Relaxed structures from a DFT study of these cases:
- the reaction Zr* + F* + HBr(g) → ZrBr* + HF(g) at a top Zr atom (originally bonded to already come out onto the surface, 6.4 Å from its site, and has 6 F) on fluorinated monoclinic ZrO2(-111), with 18.0 F per nm²
- the reaction ZrBr* + 3 F* → Zr vacancy + ZrF3Br(g) at a top Zr atom (originally bonded to already come out onto the surface, 6.4 Å from its site, and has 6 F) on fluorinated monoclinic ZrO2(-111), with 18.0 F per nm²
- the reaction Zr* + 4 F* → Zr vacancy + ZrF4(g) at a top Zr atom (originally bonded to already come out onto the surface, 6.4 Å from its site, and has 6 F) on fluorinated monoclinic ZrO2(-111), with 18.0 F per nm²
- the reaction Zr* + 4 F* + HBr(g) → Zr vacancy + ZrF3Br(g) + HF(g) at a top Zr atom (originally bonded to already come out onto the surface, 6.4 Å from its site, and has 6 F) on fluorinated monoclinic ZrO2(-111), with 18.0 F per nm²
- the reaction Zr* + F* + SiBr4(g) → ZrBr* + SiFBr3(g) at a top Zr atom (originally bonded to already come out onto the surface, 6.4 Å from its site, and has 6 F) on fluorinated monoclinic ZrO2(-111), with 18.0 F per nm²
- the reaction Zr* + 4 F* + SiBr4(g) → Zr vacancy + ZrF3Br(g) + SiFBr3(g) at a top Zr atom (originally bonded to already come out onto the surface, 6.4 Å from its site, and has 6 F) on fluorinated monoclinic ZrO2(-111), with 18.0 F per nm²
- a top Zr atom (originally bonded to already come out onto the surface, 6.4 Å from its site, and has 6 F) carrying 1 Br (the surface has 1 F fewer) on fluorinated monoclinic ZrO2(-111), with 18.0 F per nm²

They can include metastable forms and reference structures, such as a clean host or a free molecule. Learned potentials proposed many of the starting structures, and made any amorphous part.

A slab (F44O48Zr35), relaxed in r2SCAN+rVV10 with the first 48 atoms held:
127
Lattice="11.9703 0 0 -4.9808 11.1149 0 0 0 30" pbc="T T F"
F 9.416 1.998 6.005
F 3.769 5.708 6.004
F -1.879 9.416 6
F 6.556 1.361 6.582
F 0.907 5.067 6.582
F 7.224 8.771 6.582
F 2.499 2.951 6.812
F 8.819 6.657 6.812
F 3.168 10.36 6.813
F -0.054 2.424 6.918
F 6.268 6.127 6.92
F 0.618 9.832 6.919
F 1.662 0.015 7.116
F 7.983 3.722 7.116
F 2.332 7.427 7.116
F 10.669 0.321 7.457
F 5.018 4.027 7.457
F -0.633 7.733 7.457
Zr 9.733 2.516 7.792
Zr 4.082 6.221 7.793
Zr -1.568 9.925 7.79
O 4.276 0.652 7.855
O -1.375 4.358 7.854
O 4.945 8.062 7.856
Zr 6.382 0.217 8.083
Zr 0.73 3.923 8.081
Zr 7.05 7.628 8.082
Zr 3.832 2.529 8.253
Zr -1.818 6.235 8.253
Zr 4.502 9.94 8.254
F 8.421 0.907 8.529
F 2.77 4.612 8.528
F -2.88 8.319 8.529
Zr 0.496 0.382 8.725
Zr 6.815 4.087 8.724
Zr 1.165 7.793 8.724
F 1.828 2.098 8.913
F 8.149 5.802 8.914
F 2.499 9.507 8.915
O 5.924 2.207 8.965
O 0.273 5.912 8.964
O 6.593 9.617 8.966
O -0.662 2.122 9.224
O 5.658 5.827 9.225
O 0.008 9.533 9.225
O 8.57 3.279 9.473
O 2.92 6.984 9.473
O -2.73 10.69 9.473
O 3.851 2.951 10.211
O -1.811 6.654 10.208
O 4.513 10.38 10.21
O 1.011 3.951 10.546
O 6.678 0.23 10.56
O 7.335 7.638 10.58
O 0.229 0.308 10.827
O 6.549 3.998 10.823
O 0.9 7.708 10.833
Zr 5.557 2.024 11.168
Zr -0.129 5.738 11.154
Zr 6.216 9.454 11.183
O 4.247 0.459 11.281
Zr -0.259 2.363 11.287
O -1.403 4.142 11.31
O 4.915 7.876 11.296
Zr 0.396 9.776 11.326
Zr 6.039 6.068 11.352
Zr 8.612 3.535 11.484
Zr 2.975 7.272 11.502
Zr -2.695 10.97 11.535
O 9.754 1.75 11.597
O 4.059 5.447 11.578
O -1.567 9.142 11.574
Zr 8.471 0.144 11.823
Zr 2.827 3.822 11.805
Zr -2.848 7.571 11.815
O 1.754 1.916 12.091
O 8.074 5.565 12.096
O 2.447 9.298 12.111
O 7.362 1.991 12.369
O 1.671 5.693 12.37
O -3.966 9.408 12.373
O 4.552 2.922 12.724
O -1.191 6.525 12.72
O 5.178 10.347 12.715
F -0.194 2.744 13.381
O 5.988 6.347 13.424
O 0.447 10.168 13.38
O 2.689 0.048 13.628
F 8.909 3.76 13.658
O 3.288 7.428 13.652
O -3.28 7.419 13.92
O 2.472 3.788 13.952
F 0.716 7.617 13.998
O 3.037 11.091 13.986
Zr 7.688 5.525 14.191
Zr 2.14 9.212 14.226
Zr 1.452 1.791 14.301
O 0.264 0.15 14.428
Zr 2.092 5.813 14.435
F 5.65 1.356 14.635
Zr 7.801 2.016 14.649
O 6.615 3.813 14.579
F 6.296 8.781 14.567
Zr -3.566 9.47 14.668
Zr 4.605 3.484 14.809
Zr -1.277 6.968 14.799
O -1.497 8.971 14.76
Zr 5.252 10.961 14.806
O 9.707 1.691 14.93
F 0.174 5.313 14.869
Zr -0.723 10.838 14.921
O 3.999 5.402 15.166
Zr 4.925 7.232 15.192
F 3.387 1.77 15.269
F 3.961 9.217 15.343
F 9.37 5.514 15.476
F 6.718 6.311 15.826
F 2.278 7.347 15.835
F 0.983 9.942 15.831
F 0.921 2.579 15.945
F -2.499 10.79 16.082
F -3.797 8.56 16.324
F 7.42 1.652 16.473
F -0.526 7.176 16.539
F 5.742 10.554 16.608
F 4.896 3.171 16.664
F 4.8 7.422 17.054

A slab (F44O48Zr35), relaxed in r2SCAN+rVV10 with the first 48 atoms held:
127
Lattice="11.9703 0 0 -4.9808 11.1149 0 0 0 30" pbc="T T F"
F 9.416 1.998 6.005
F 3.769 5.708 6.004
F -1.879 9.416 6
F 6.556 1.361 6.582
F 0.907 5.067 6.582
F 7.224 8.771 6.582
F 2.499 2.951 6.812
F 8.819 6.657 6.812
F 3.168 10.36 6.813
F -0.054 2.424 6.918
F 6.268 6.127 6.92
F 0.618 9.832 6.919
F 1.662 0.015 7.116
F 7.983 3.722 7.116
F 2.332 7.427 7.116
F 10.669 0.321 7.457
F 5.018 4.027 7.457
F -0.633 7.733 7.457
Zr 9.733 2.516 7.792
Zr 4.082 6.221 7.793
Zr -1.568 9.925 7.79
O 4.276 0.652 7.855
O -1.375 4.358 7.854
O 4.945 8.062 7.856
Zr 6.382 0.217 8.083
Zr 0.73 3.923 8.081
Zr 7.05 7.628 8.082
Zr 3.832 2.529 8.253
Zr -1.818 6.235 8.253
Zr 4.502 9.94 8.254
F 8.421 0.907 8.529
F 2.77 4.612 8.528
F -2.88 8.319 8.529
Zr 0.496 0.382 8.725
Zr 6.815 4.087 8.724
Zr 1.165 7.793 8.724
F 1.828 2.098 8.913
F 8.149 5.802 8.914
F 2.499 9.507 8.915
O 5.924 2.207 8.965
O 0.273 5.912 8.964
O 6.593 9.617 8.966
O -0.662 2.122 9.224
O 5.658 5.827 9.225
O 0.008 9.533 9.225
O 8.57 3.279 9.473
O 2.92 6.984 9.473
O -2.73 10.69 9.473
O 3.845 2.944 10.199
O -1.812 6.667 10.212
O 4.526 10.386 10.199
O 6.674 0.22 10.508
O 0.996 3.948 10.525
O 7.328 7.649 10.564
O 0.22 0.297 10.833
O 6.548 3.998 10.834
O 0.9 7.714 10.841
Zr 5.581 1.998 11.089
Zr -0.149 5.75 11.16
Zr 6.23 9.437 11.156
O 4.256 0.473 11.283
Zr -0.273 2.347 11.298
O -1.4 4.14 11.327
O 4.914 7.863 11.31
Zr 6.032 6.063 11.351
Zr 0.383 9.78 11.354
Zr 2.969 7.256 11.501
Zr 8.609 3.565 11.56
O 4.033 5.433 11.552
O -1.562 9.154 11.601
Zr -2.687 10.984 11.559
O 9.749 1.739 11.652
Zr 2.756 3.836 11.738
Zr 8.467 0.14 11.776
Zr -2.855 7.571 11.822
O 1.754 1.913 12.068
O 8.082 5.623 12.061
O 2.467 9.309 12.074
O 7.3 1.936 12.334
O 1.646 5.69 12.356
O -3.967 9.403 12.374
O 4.581 2.983 12.662
O -1.175 6.567 12.734
O 5.144 10.281 12.687
F -0.176 2.705 13.391
O 5.96 6.237 13.428
O 0.484 10.172 13.411
O 2.732 0.096 13.645
O 8.713 3.721 13.66
O 3.259 7.38 13.669
O 2.447 3.747 13.874
O -3.277 7.417 13.937
O 8.117 0.038 13.993
F 0.748 7.602 14.115
Zr 7.729 5.472 14.186
Zr 2.156 9.242 14.162
O 0.175 0.139 14.305
Zr 1.464 1.726 14.34
Zr 2.069 5.755 14.45
Zr 7.762 2.129 14.54
F 6.225 8.772 14.543
F 5.664 1.411 14.618
Zr 4.571 3.415 14.561
Zr -3.585 9.486 14.642
Zr 5.234 10.828 14.733
O 6.503 3.811 14.813
F 0.143 5.273 14.826
Zr -1.274 6.983 14.829
F 9.832 1.703 14.88
O -1.544 8.996 14.935
O 4.012 5.261 15.169
Zr 4.899 7.125 15.208
Zr -0.704 10.828 15.156
F 3.941 9.156 15.344
F 3.423 1.934 15.398
F 9.382 5.544 15.515
F 6.734 6.308 15.813
F 1.118 9.779 15.799
F 0.892 2.568 15.944
F -2.807 11.017 15.942
F 2.398 7.06 15.952
F 8.032 8.677 16.323
F 7.686 1.781 16.408
F -0.498 7.092 16.563
F 5.679 10.605 16.565
F 4.583 0.256 16.947
F 4.847 7.385 17.064
